Relaxed structures from a DFT study of Rh(acac)(CO) adsorbed on Rh(111)

They can include metastable forms and reference structures, such as a clean host or a free molecule. Learned potentials proposed many of the starting structures, and made any amorphous part.

A slab (C6H7O3Rh101), relaxed in rev-vdW-DF2 with the first 50 atoms held:
117
Lattice="13.4753 0 0 -6.7377 11.67 0 0 0 25" pbc="T T F"
Rh 0 1.556 6
Rh 2.695 1.556 6
Rh 5.39 1.556 6
Rh 8.085 1.556 6
Rh 10.78 1.556 6
Rh -1.347 3.89 6
Rh 1.348 3.89 6
Rh 4.043 3.89 6
Rh 6.738 3.89 6
Rh 9.433 3.89 6
Rh -2.695 6.224 6
Rh 0 6.224 6
Rh 2.695 6.224 6
Rh 5.39 6.224 6
Rh 8.085 6.224 6
Rh -4.043 8.558 6
Rh -1.347 8.558 6
Rh 1.348 8.558 6
Rh 4.043 8.558 6
Rh 6.738 8.558 6
Rh -5.39 10.892 6
Rh -2.695 10.892 6
Rh 0 10.892 6
Rh 2.695 10.892 6
Rh 5.39 10.892 6
Rh 1.348 0.778 8.2
Rh 4.043 0.778 8.2
Rh 6.738 0.778 8.2
Rh 9.433 0.778 8.2
Rh 12.128 0.778 8.2
Rh 0 3.112 8.2
Rh 2.695 3.112 8.2
Rh 5.39 3.112 8.2
Rh 8.085 3.112 8.2
Rh 10.78 3.112 8.2
Rh -1.347 5.446 8.2
Rh 1.348 5.446 8.2
Rh 4.043 5.446 8.2
Rh 6.738 5.446 8.2
Rh 9.433 5.446 8.2
Rh -2.695 7.78 8.2
Rh 0 7.78 8.2
Rh 2.695 7.78 8.2
Rh 5.39 7.78 8.2
Rh 8.085 7.78 8.2
Rh -4.043 10.114 8.2
Rh -1.347 10.114 8.2
Rh 1.348 10.114 8.2
Rh 4.043 10.114 8.2
Rh 6.738 10.114 8.2
Rh 12.122 2.329 10.33
Rh 0.011 4.667 10.341
Rh 0 0.019 10.391
Rh 2.69 -0.001 10.364
Rh 8.088 0 10.359
Rh 10.788 0 10.356
Rh 1.333 2.322 10.383
Rh 4.035 2.331 10.366
Rh 6.742 2.333 10.36
Rh 9.44 2.343 10.386
Rh -2.697 4.676 10.374
Rh 2.692 4.663 10.355
Rh 5.396 4.665 10.359
Rh 8.108 4.657 10.382
Rh -4.02 6.988 10.396
Rh -1.358 6.996 10.38
Rh 1.342 7 10.359
Rh 4.044 7.003 10.353
Rh 6.749 6.998 10.361
Rh -5.388 9.336 10.366
Rh -2.697 9.332 10.358
Rh -0.004 9.331 10.361
Rh 2.695 9.337 10.358
Rh 5.393 9.344 10.361
Rh -1.349 11.668 10.358
Rh -1.305 3.928 12.417
Rh 8.065 1.537 12.534
Rh 2.695 1.552 12.534
Rh 5.385 1.551 12.529
Rh 1.378 3.906 12.523
Rh 4.048 3.892 12.529
Rh 6.72 3.877 12.527
Rh 0.026 6.232 12.525
Rh 2.703 6.229 12.525
Rh 5.383 6.224 12.525
Rh 8.058 6.237 12.522
Rh -4.036 8.571 12.535
Rh -1.35 8.569 12.533
Rh 1.351 8.563 12.528
Rh 4.041 8.551 12.529
Rh 6.734 8.555 12.529
Rh -5.386 10.888 12.539
Rh -2.692 10.892 12.531
Rh -0.005 10.882 12.532
Rh 2.693 10.886 12.534
Rh 5.381 10.866 12.534
Rh 10.732 1.513 12.562
Rh 9.426 3.864 12.6
Rh -0.033 1.565 12.759
Rh -2.685 6.202 12.797
Rh 11.795 2.786 14.549
O 10.034 4.01 14.69
C -0.164 1.53 14.755
C 10.089 5.349 14.827
H 7.928 5.588 14.881
C -2.155 6.089 14.936
H -2.283 7.138 15.23
C -0.905 5.529 15.447
C 8.832 5.946 15.411
H 8.854 7.043 15.403
H 0.073 7.466 15.468
O -0.692 4.301 15.643
O 0.374 1.016 15.669
H 1.131 6.065 15.863
C 0.126 6.492 15.973
H 8.744 5.596 16.456
H -0.06 6.646 17.05

A slab (C6H7O3Rh101), relaxed in rev-vdW-DF2 with the first 50 atoms held:
117
Lattice="13.4753 0 0 -6.7377 11.67 0 0 0 25" pbc="T T F"
Rh 0 1.556 6
Rh 2.695 1.556 6
Rh 5.39 1.556 6
Rh 8.085 1.556 6
Rh 10.78 1.556 6
Rh -1.347 3.89 6
Rh 1.348 3.89 6
Rh 4.043 3.89 6
Rh 6.738 3.89 6
Rh 9.433 3.89 6
Rh -2.695 6.224 6
Rh 0 6.224 6
Rh 2.695 6.224 6
Rh 5.39 6.224 6
Rh 8.085 6.224 6
Rh -4.043 8.558 6
Rh -1.347 8.558 6
Rh 1.348 8.558 6
Rh 4.043 8.558 6
Rh 6.738 8.558 6
Rh -5.39 10.892 6
Rh -2.695 10.892 6
Rh 0 10.892 6
Rh 2.695 10.892 6
Rh 5.39 10.892 6
Rh 1.348 0.778 8.2
Rh 4.043 0.778 8.2
Rh 6.738 0.778 8.2
Rh 9.433 0.778 8.2
Rh 12.128 0.778 8.2
Rh 0 3.112 8.2
Rh 2.695 3.112 8.2
Rh 5.39 3.112 8.2
Rh 8.085 3.112 8.2
Rh 10.78 3.112 8.2
Rh -1.347 5.446 8.2
Rh 1.348 5.446 8.2
Rh 4.043 5.446 8.2
Rh 6.738 5.446 8.2
Rh 9.433 5.446 8.2
Rh -2.695 7.78 8.2
Rh 0 7.78 8.2
Rh 2.695 7.78 8.2
Rh 5.39 7.78 8.2
Rh 8.085 7.78 8.2
Rh -4.043 10.114 8.2
Rh -1.347 10.114 8.2
Rh 1.348 10.114 8.2
Rh 4.043 10.114 8.2
Rh 6.738 10.114 8.2
Rh 4.049 6.997 10.344
Rh 5.39 9.342 10.333
Rh -1.345 2.332 10.358
Rh 1.347 2.333 10.358
Rh 4.043 2.332 10.354
Rh 6.742 2.332 10.357
Rh 9.437 2.331 10.359
Rh -2.694 4.67 10.358
Rh 0.002 4.673 10.36
Rh 2.694 4.671 10.355
Rh 5.393 4.674 10.355
Rh 8.085 4.676 10.365
Rh -4.045 7.006 10.364
Rh -1.346 7.005 10.357
Rh 1.347 7.017 10.386
Rh 6.74 7.02 10.383
Rh -2.696 9.334 10.366
Rh 0.016 9.327 10.386
Rh 2.688 9.337 10.383
Rh 8.07 9.326 10.39
Rh -6.732 11.663 10.358
Rh -4.048 11.664 10.362
Rh -1.341 11.664 10.359
Rh 1.367 11.657 10.381
Rh 4.04 11.66 10.381
Rh 4.032 8.505 12.437
Rh 0.007 1.561 12.533
Rh 2.703 1.56 12.529
Rh 5.39 1.558 12.524
Rh 8.086 1.579 12.524
Rh 10.788 1.581 12.533
Rh -1.341 3.898 12.531
Rh 1.348 3.884 12.528
Rh 4.043 3.878 12.526
Rh 6.739 3.883 12.529
Rh 9.436 3.895 12.53
Rh -2.692 6.22 12.531
Rh -0.009 6.216 12.532
Rh 2.704 6.194 12.518
Rh 5.39 6.19 12.523
Rh 8.091 6.223 12.534
Rh -1.353 8.547 12.533
Rh -4.035 8.555 12.538
Rh -5.369 10.912 12.535
Rh -2.691 10.895 12.53
Rh -0.025 10.903 12.518
Rh 2.709 10.92 12.601
Rh 5.415 10.951 12.553
Rh 1.369 8.542 12.719
Rh 6.72 8.575 12.751
Rh 4.882 9.428 14.56
C 6.658 8.586 14.747
O 3.05 10.511 14.801
C 1.66 8.53 14.93
C 1.88 9.954 14.977
H 7.678 0.215 15.215
H 0.643 8.233 15.217
H -0.2 10.491 15.299
H 1.285 5.935 15.416
C 2.671 7.604 15.451
C 0.812 10.846 15.547
O 3.878 7.897 15.661
O 7.339 8.271 15.656
H 2.989 5.512 15.814
C 2.196 6.261 15.938
H 0.918 10.821 16.648
H 1.972 6.343 17.016

A slab (C6H7O3Rh101), relaxed in rev-vdW-DF2 with the first 50 atoms held:
117
Lattice="13.4753 0 0 -6.7377 11.67 0 0 0 25" pbc="T T F"
Rh 0 1.556 6
Rh 2.695 1.556 6
Rh 5.39 1.556 6
Rh 8.085 1.556 6
Rh 10.78 1.556 6
Rh -1.347 3.89 6
Rh 1.348 3.89 6
Rh 4.043 3.89 6
Rh 6.738 3.89 6
Rh 9.433 3.89 6
Rh -2.695 6.224 6
Rh 0 6.224 6
Rh 2.695 6.224 6
Rh 5.39 6.224 6
Rh 8.085 6.224 6
Rh -4.043 8.558 6
Rh -1.347 8.558 6
Rh 1.348 8.558 6
Rh 4.043 8.558 6
Rh 6.738 8.558 6
Rh -5.39 10.892 6
Rh -2.695 10.892 6
Rh 0 10.892 6
Rh 2.695 10.892 6
Rh 5.39 10.892 6
Rh 1.348 0.778 8.2
Rh 4.043 0.778 8.2
Rh 6.738 0.778 8.2
Rh 9.433 0.778 8.2
Rh 12.128 0.778 8.2
Rh 0 3.112 8.2
Rh 2.695 3.112 8.2
Rh 5.39 3.112 8.2
Rh 8.085 3.112 8.2
Rh 10.78 3.112 8.2
Rh -1.347 5.446 8.2
Rh 1.348 5.446 8.2
Rh 4.043 5.446 8.2
Rh 6.738 5.446 8.2
Rh 9.433 5.446 8.2
Rh -2.695 7.78 8.2
Rh 0 7.78 8.2
Rh 2.695 7.78 8.2
Rh 5.39 7.78 8.2
Rh 8.085 7.78 8.2
Rh -4.043 10.114 8.2
Rh -1.347 10.114 8.2
Rh 1.348 10.114 8.2
Rh 4.043 10.114 8.2
Rh 6.738 10.114 8.2
Rh 2.689 4.663 10.33
Rh 4.053 7.001 10.341
Rh 0 0.001 10.358
Rh 2.698 0.008 10.361
Rh 5.392 0 10.366
Rh -1.345 2.334 10.359
Rh 1.356 2.334 10.356
Rh 6.733 2.334 10.364
Rh 9.432 2.332 10.358
Rh 4.043 2.353 10.391
Rh -2.69 4.667 10.36
Rh 0.007 4.677 10.386
Rh 5.375 4.656 10.383
Rh 8.078 4.665 10.366
Rh -4.037 6.999 10.359
Rh -1.325 6.991 10.383
Rh 1.345 7.01 10.374
Rh 6.735 6.997 10.355
Rh -5.389 9.337 10.353
Rh -2.684 9.332 10.361
Rh 0.023 9.322 10.396
Rh 2.684 9.33 10.38
Rh 5.384 9.335 10.359
Rh 1.345 11.666 10.358
Rh 4.038 11.665 10.361
Rh 2.738 6.262 12.417
Rh 2.686 1.53 12.534
Rh 10.775 1.546 12.532
Rh -0.002 1.55 12.534
Rh 5.394 1.552 12.539
Rh 8.088 1.556 12.531
Rh -1.367 3.871 12.534
Rh 6.737 3.885 12.534
Rh 9.428 3.885 12.529
Rh -2.713 6.211 12.527
Rh 5.421 6.24 12.523
Rh 8.091 6.226 12.529
Rh -4.05 8.558 12.525
Rh -1.375 8.571 12.522
Rh 4.068 8.567 12.524
Rh 6.746 8.563 12.525
Rh -5.392 10.885 12.529
Rh -2.699 10.889 12.529
Rh 0.007 10.905 12.535
Rh 2.693 10.903 12.532
Rh 5.394 10.897 12.528
Rh 1.3 3.847 12.562
Rh -0.006 6.198 12.6
Rh 4.01 3.899 12.76
Rh 1.357 8.537 12.797
Rh 2.363 5.121 14.549
O 0.602 6.344 14.69
C 3.885 3.871 14.757
C 0.657 7.684 14.826
H -1.504 7.922 14.879
C 1.888 8.424 14.937
H 1.759 9.473 15.229
C 3.138 7.865 15.445
C -0.6 8.279 15.41
H -0.579 9.376 15.404
H 4.123 9.798 15.456
O 3.353 6.637 15.639
O 4.428 3.362 15.67
H 5.173 8.396 15.87
C 4.17 8.829 15.971
H -0.689 7.927 16.454
H 3.978 8.994 17.045

A slab (C6H7O3Rh101), relaxed in rev-vdW-DF2 with the first 50 atoms held:
117
Lattice="13.4753 0 0 -6.7377 11.67 0 0 0 25" pbc="T T F"
Rh 0 1.556 6
Rh 2.695 1.556 6
Rh 5.39 1.556 6
Rh 8.085 1.556 6
Rh 10.78 1.556 6
Rh -1.347 3.89 6
Rh 1.348 3.89 6
Rh 4.043 3.89 6
Rh 6.738 3.89 6
Rh 9.433 3.89 6
Rh -2.695 6.224 6
Rh 0 6.224 6
Rh 2.695 6.224 6
Rh 5.39 6.224 6
Rh 8.085 6.224 6
Rh -4.043 8.558 6
Rh -1.347 8.558 6
Rh 1.348 8.558 6
Rh 4.043 8.558 6
Rh 6.738 8.558 6
Rh -5.39 10.892 6
Rh -2.695 10.892 6
Rh 0 10.892 6
Rh 2.695 10.892 6
Rh 5.39 10.892 6
Rh 1.348 0.778 8.2
Rh 4.043 0.778 8.2
Rh 6.738 0.778 8.2
Rh 9.433 0.778 8.2
Rh 12.128 0.778 8.2
Rh 0 3.112 8.2
Rh 2.695 3.112 8.2
Rh 5.39 3.112 8.2
Rh 8.085 3.112 8.2
Rh 10.78 3.112 8.2
Rh -1.347 5.446 8.2
Rh 1.348 5.446 8.2
Rh 4.043 5.446 8.2
Rh 6.738 5.446 8.2
Rh 9.433 5.446 8.2
Rh -2.695 7.78 8.2
Rh 0 7.78 8.2
Rh 2.695 7.78 8.2
Rh 5.39 7.78 8.2
Rh 8.085 7.78 8.2
Rh -4.043 10.114 8.2
Rh -1.347 10.114 8.2
Rh 1.348 10.114 8.2
Rh 4.043 10.114 8.2
Rh 6.738 10.114 8.2
Rh 8.084 4.671 10.332
Rh 9.429 7.001 10.347
Rh 0.001 0 10.356
Rh 2.697 0 10.358
Rh 8.089 0.002 10.359
Rh 10.781 0.005 10.355
Rh -1.347 2.343 10.378
Rh 1.35 2.335 10.358
Rh 4.045 2.337 10.361
Rh 6.739 2.341 10.359
Rh 9.433 2.35 10.382
Rh -2.699 4.674 10.368
Rh -0.007 4.665 10.377
Rh 2.7 4.669 10.357
Rh 5.394 4.678 10.39
Rh -1.363 6.991 10.388
Rh 1.346 6.997 10.361
Rh 4.06 6.992 10.385
Rh 6.727 6.999 10.369
Rh -5.389 9.332 10.364
Rh -2.695 9.331 10.359
Rh -0.003 9.327 10.363
Rh 2.697 9.33 10.36
Rh 5.391 9.331 10.351
Rh -1.345 11.667 10.357
Rh 8.069 6.244 12.443
Rh 0.017 1.536 12.526
Rh 2.706 1.55 12.529
Rh 5.394 1.54 12.526
Rh 8.087 1.539 12.533
Rh 10.782 1.527 12.525
Rh 1.37 3.885 12.528
Rh 4.037 3.882 12.528
Rh 6.744 3.855 12.527
Rh 0.022 6.234 12.531
Rh 2.699 6.219 12.532
Rh -4.027 8.573 12.539
Rh -1.346 8.555 12.542
Rh 1.353 8.559 12.529
Rh 4.042 8.564 12.527
Rh 6.742 8.575 12.515
Rh -5.385 10.893 12.527
Rh -2.687 10.891 12.529
Rh 0.001 10.885 12.531
Rh 2.698 10.882 12.528
Rh 5.395 10.891 12.527
Rh -1.292 3.864 12.575
Rh 9.424 3.859 12.621
Rh -2.714 6.242 12.687
Rh 5.422 6.232 12.718
C 10.598 4.74 14.158
Rh 8.882 5.526 14.643
O -1.95 4.223 14.782
C 5.681 6.279 14.944
H 4.636 6.522 15.173
H 3.996 4.199 15.288
C 6.038 4.919 15.328
O 7.227 4.489 15.419
C 6.609 7.333 15.373
H 5.065 8.857 15.38
O 7.855 7.179 15.503
H 5.242 2.946 15.647
H 6.731 9.454 15.714
C 4.95 3.993 15.798
C 6.024 8.629 15.868
H 4.801 4.162 16.879
H 5.845 8.526 16.953
